Relaxed structures: Pnma GdGaO3(001) on Fm-3m Mg2Si(110)

2 cells of GdGaO3(001) on 3 of Mg2Si(110), with [010] along [1-1-2]; the film is strained by +2.2% and −1.0% in the plane and −0.5% along its normal. The learned potential PET-MAD placed the film on the substrate, for up to three pairs of terminations. DFT then relaxed up to 6 Å on each side of the interface, with the rest of the substrate held and the rest of the film rigid, and the same atoms of each slab alone.

The interface (28 Ga, 28 Gd, 60 Mg, 84 O and 30 Si atoms), relaxed in r2SCAN+rVV10:
230
Lattice="4.4702 6.3218 0 -8.9404 6.3218 0 0 0 53.76" pbc="T T F"
Si -2.237 3.16 7.221
Si 2.233 3.16 7.221
Si -2.237 9.482 7.221
Mg -0.001 1.705 7.336
Mg -4.471 4.61 7.341
Mg -0.001 4.61 7.341
Mg -4.471 8.026 7.336
Mg -0.001 8.026 7.336
Mg -4.471 10.932 7.341
Si 0.001 0.001 9.438
Si -4.469 6.322 9.438
Si 0.001 6.322 9.438
Mg -2.234 1.607 9.459
Mg -2.233 4.716 9.46
Mg 2.237 4.716 9.46
Mg -6.704 7.928 9.459
Mg -2.234 7.928 9.459
Mg -2.234 11.038 9.46
Mg 0 1.58 11.711
Si -2.235 3.161 11.711
Si 2.235 3.161 11.711
Mg -4.47 4.741 11.711
Mg 0 4.741 11.711
Mg -4.47 7.902 11.711
Mg 0 7.902 11.711
Si -2.235 9.483 11.711
Mg -4.47 11.063 11.711
Si 0 0 13.947
Mg -2.235 1.58 13.947
Mg -6.705 4.741 13.947
Mg -2.235 4.741 13.947
Mg 2.235 4.741 13.947
Si -4.47 6.322 13.947
Si 0 6.322 13.947
Mg -6.705 7.902 13.947
Mg -2.235 7.902 13.947
Mg 0 1.58 16.182
Si -2.235 3.161 16.182
Si 2.235 3.161 16.182
Mg -4.47 4.741 16.182
Mg 0 4.741 16.182
Mg -4.47 7.902 16.182
Mg 0 7.902 16.182
Si -2.235 9.483 16.182
Mg -4.47 11.063 16.182
Si 0 0 18.417
Mg -2.235 1.58 18.417
Mg -6.705 4.741 18.417
Mg -2.235 4.741 18.417
Mg 2.235 4.741 18.417
Si -4.47 6.322 18.417
Si 0 6.322 18.417
Mg -6.705 7.902 18.417
Mg -2.235 7.902 18.417
Mg 0 1.58 20.652
Si -2.235 3.161 20.652
Si 2.235 3.161 20.652
Mg -4.47 4.741 20.652
Mg 0 4.741 20.652
Mg -4.47 7.902 20.652
Mg 0 7.902 20.652
Si -2.235 9.483 20.652
Mg -4.47 11.063 20.652
Mg -2.218 4.73 22.842
Si -4.471 6.34 22.794
Mg -6.722 4.756 22.88
Si -0.012 6.303 22.904
Mg -6.733 7.91 22.884
Mg -2.223 7.89 22.862
Mg 2.231 7.883 22.889
Mg 2.224 4.744 22.951
Si -4.472 12.635 22.962
Mg -4.432 4.781 24.945
Mg -4.498 7.981 24.96
Si -2.267 3.131 25.064
Mg -0.076 7.898 25.11
Si -2.221 9.498 25.106
Mg 0.05 1.613 25.177
Si 2.221 3.206 25.189
Mg -0.104 4.731 25.206
Mg -4.397 11.048 25.277
Si -4.5 6.425 26.966
Mg 2.138 7.84 27.098
Mg -2.33 7.735 27.203
Mg -6.092 4.569 27.323
Mg 2.151 4.792 27.329
Si -0.118 6.26 27.436
Mg -6.689 7.801 27.417
Mg -2.484 4.559 27.595
Si -4.491 12.605 27.565
O -2.362 2.637 28.657
O -5.261 4.039 29.048
O -2.644 7.859 29.128
O 1.837 4.543 29.218
O -7.043 8.277 29.347
O -2.56 5.044 29.583
Gd -0.185 3.294 29.876
Ga -8.084 6.513 29.867
Ga -1.343 6.62 29.855
Ga -3.664 3.339 29.97
Gd -4.418 6.332 29.952
Gd 1.774 6.685 30
Ga -5.978 9.705 30.179
Gd -2.684 9.795 30.156
O -0.04 7.978 30.536
O -4.587 11.036 30.528
O -6.569 5.895 30.939
O -0.229 5.244 31.024
O -4.785 8.374 31.03
O -2.062 2.808 31.167
O 0.08 1.223 31.309
O -4.31 4.327 31.591
O -2.452 6.883 31.616
O 1.983 3.608 31.771
O 2.115 6.391 32.159
O -2.358 9.581 32.27
Gd -2.22 4.78 32.481
Gd -6.788 7.816 32.517
Ga -1.386 1.797 32.638
Ga -5.802 4.932 32.654
Ga 0.842 4.882 32.663
Ga -3.64 8.027 32.661
Gd -0.523 8.24 32.757
Gd -5.023 11.384 32.76
O -4.903 6.598 33.146
O -0.397 3.429 33.18
O -7.411 5.57 33.636
O -2.952 2.325 33.722
O -0.241 6.172 33.682
O -4.696 9.332 33.7
O -0.664 0.773 34.159
O -5.164 3.956 34.242
O -2.483 7.747 34.248
O 2.008 4.615 34.258
O -2.634 5.018 34.738
O -7.104 8.179 34.738
Gd 1.709 6.685 35.172
Gd -2.761 9.846 35.172
Ga -3.599 3.318 35.264
Ga -8.069 6.479 35.264
Ga -1.364 6.48 35.263
Ga -5.834 9.641 35.263
Gd 0.035 3.114 35.358
Gd -4.435 6.275 35.358
O -0.093 7.942 35.789
O -4.563 11.103 35.789
O -2.017 2.685 36.301
O -0.232 5.17 36.295
O -6.488 5.846 36.301
O -4.702 8.33 36.295
O 0.217 1.105 36.856
O 2.005 3.59 36.864
O -4.253 4.266 36.856
O -2.465 6.751 36.864
O 2.141 6.362 37.369
O -2.329 9.523 37.369
Gd -2.2 4.695 37.801
Gd -6.67 7.856 37.801
Ga -1.364 1.738 37.894
Ga -5.834 4.899 37.894
Ga 0.872 4.899 37.895
Ga -3.599 8.06 37.895
Gd -0.526 8.265 37.985
Gd -4.997 11.426 37.985
O -0.398 3.437 38.42
O -4.869 6.598 38.42
O -2.943 2.371 38.932
O -7.414 5.532 38.932
O -0.261 6.209 38.924
O -4.731 9.37 38.924
O -0.709 0.79 39.486
O -5.179 3.951 39.486
O 1.975 4.63 39.494
O -2.495 7.79 39.494
O -2.634 5.018 39.998
O -7.104 8.179 39.998
Gd 1.709 6.685 40.432
Gd -2.761 9.846 40.432
Ga -3.599 3.318 40.523
Ga -8.069 6.479 40.523
Ga -1.364 6.48 40.522
Ga -5.834 9.641 40.522
Gd 0.035 3.114 40.617
Gd -4.435 6.275 40.617
O -0.093 7.942 41.049
O -4.563 11.103 41.049
O -2.017 2.685 41.561
O -0.232 5.17 41.554
O -6.488 5.846 41.561
O -4.702 8.33 41.554
O 0.238 1.159 42.1
O 1.959 3.574 42.105
O -4.232 4.32 42.1
O -2.512 6.734 42.105
O 2.176 6.342 42.593
O -2.295 9.502 42.593
Gd -2.198 4.694 43.036
Gd -6.668 7.855 43.036
Ga -1.345 1.704 43.146
Ga -5.815 4.865 43.146
Ga 0.903 4.882 43.142
Ga -3.567 8.043 43.142
Gd -0.529 8.247 43.281
Gd -4.999 11.408 43.281
O -0.42 3.43 43.691
O -4.89 6.591 43.691
O -2.929 2.371 44.036
O -7.4 5.532 44.036
O -0.266 6.147 44.03
O -4.736 9.308 44.03
O -0.669 0.743 44.759
O -5.139 3.904 44.759
O 2.029 4.564 44.761
O -2.441 7.725 44.761
O -2.724 5.062 45.462
O -7.194 8.223 45.462
Ga -3.489 3.197 45.672
Ga -7.959 6.357 45.672
Ga -1.218 6.408 45.673
Ga -5.688 9.569 45.673
Gd -0.141 3.24 45.835
Gd -4.612 6.401 45.835
Gd 1.718 6.669 45.792
Gd -2.752 9.829 45.792
O -0.133 7.97 46.128
O -4.603 11.131 46.128
O -2.022 2.418 46.593
O 0.006 5.285 46.591
O -6.492 5.579 46.593
O -4.464 8.446 46.591

The strained slab of Pnma GdGaO3(001) alone (28 Ga, 28 Gd and 84 O atoms), relaxed in r2SCAN+rVV10:
140
Lattice="4.4702 6.3218 0 -8.9404 6.3218 0 0 0 32" pbc="T T F"
O -2.608 2.208 7.05
O 1.439 4.575 7.279
O -5.369 4.224 7.369
O -2.736 7.607 7.383
O 0.972 1.89 7.694
Gd -0.79 3.474 7.759
O -2.582 4.921 7.884
Ga -3.887 3.262 7.956
Ga -6.596 9.56 8.132
Gd -2.908 9.675 8.104
Gd -4.475 6.229 8.201
Gd 1.641 6.594 8.251
Ga -1.6 6.6 8.431
O -5.096 8.536 8.454
O -4.551 11.396 8.452
Ga -8.087 6.631 8.579
O -0.204 7.905 8.741
O -0.37 5.285 9.273
O -6.457 6.089 9.365
O -1.913 2.69 9.495
O -4.364 4.197 9.913
O 2.074 3.724 9.963
O -2.738 6.742 9.957
O 0.212 0.913 10.212
O -2.492 9.499 10.291
O 2.067 6.408 10.431
Gd -2.283 4.606 10.781
Ga -5.864 4.95 10.9
Ga 0.814 4.904 10.922
Gd -6.706 7.991 10.906
Gd -5.041 11.405 10.94
Ga -1.302 1.764 10.991
Gd -0.469 8.33 11.008
Ga -3.56 8.015 11.074
O -0.348 3.462 11.518
O -4.921 6.662 11.476
O -4.729 9.307 11.921
O -2.94 2.399 12.007
O -7.423 5.446 11.997
O -0.241 6.226 11.969
O -5.202 3.939 12.5
O 2.033 4.609 12.525
O -0.733 0.799 12.608
O -2.433 7.797 12.559
O -2.652 5.026 13.054
O -7.122 8.187 13.054
Gd 1.691 6.693 13.488
Gd -2.78 9.854 13.488
Ga -3.617 3.326 13.579
Ga -8.087 6.487 13.579
Ga -1.382 6.488 13.579
Ga -5.852 9.649 13.579
Gd 0.017 3.122 13.673
Gd -4.454 6.283 13.673
O -0.111 7.95 14.105
O -4.582 11.111 14.105
O -2.036 2.693 14.617
O -0.25 5.177 14.611
O -6.506 5.854 14.617
O -4.72 8.338 14.611
O 0.199 1.113 15.172
O 1.987 3.598 15.179
O -4.271 4.274 15.172
O -2.484 6.759 15.179
O 2.123 6.37 15.685
O -2.347 9.531 15.685
Gd -2.218 4.703 16.117
Gd -6.688 7.864 16.117
Ga -1.382 1.746 16.21
Ga -5.853 4.906 16.21
Ga 0.853 4.907 16.21
Ga -3.617 8.068 16.21
Gd -0.545 8.273 16.301
Gd -5.015 11.434 16.301
O -0.417 3.445 16.736
O -4.887 6.606 16.736
O -2.962 2.379 17.247
O -7.432 5.54 17.247
O -0.279 6.217 17.24
O -4.749 9.378 17.24
O -0.727 0.798 17.802
O -5.197 3.959 17.802
O 1.956 4.638 17.809
O -2.514 7.798 17.809
O -2.652 5.026 18.314
O -7.122 8.187 18.314
Gd 1.691 6.693 18.747
Gd -2.78 9.854 18.747
Ga -3.617 3.326 18.839
Ga -8.087 6.487 18.839
Ga -1.382 6.488 18.838
Ga -5.852 9.649 18.838
Gd 0.017 3.122 18.933
Gd -4.454 6.283 18.933
O -0.111 7.95 19.364
O -4.582 11.111 19.364
O -2.036 2.693 19.877
O -0.25 5.177 19.87
O -6.506 5.854 19.877
O -4.72 8.338 19.87
O 0.22 1.167 20.415
O 1.94 3.582 20.421
O -4.25 4.327 20.415
O -2.53 6.742 20.421
O 2.157 6.349 20.909
O -2.313 9.51 20.909
Gd -2.216 4.702 21.352
Gd -6.687 7.863 21.352
Ga -1.363 1.712 21.461
Ga -5.834 4.873 21.461
Ga 0.885 4.89 21.457
Ga -3.585 8.05 21.457
Gd -0.547 8.255 21.596
Gd -5.017 11.416 21.596
O -0.438 3.438 22.007
O -4.908 6.599 22.007
O -0.284 6.155 22.345
O -4.754 9.316 22.345
O -2.948 2.379 22.351
O -7.418 5.54 22.351
O -0.687 0.751 23.075
O -5.158 3.912 23.075
O 2.011 4.572 23.077
O -2.459 7.733 23.077
O -2.743 5.07 23.778
O -7.213 8.23 23.778
Ga -3.508 3.205 23.988
Ga -7.978 6.365 23.988
Ga -1.236 6.416 23.988
Ga -5.707 9.577 23.988
Gd 1.7 6.676 24.108
Gd -2.77 9.837 24.108
Gd -0.16 3.248 24.151
Gd -4.63 6.408 24.151
O -0.151 7.978 24.444
O -4.622 11.139 24.444
O -2.04 2.426 24.908
O -0.013 5.293 24.907
O -6.511 5.587 24.908
O -4.483 8.454 24.907
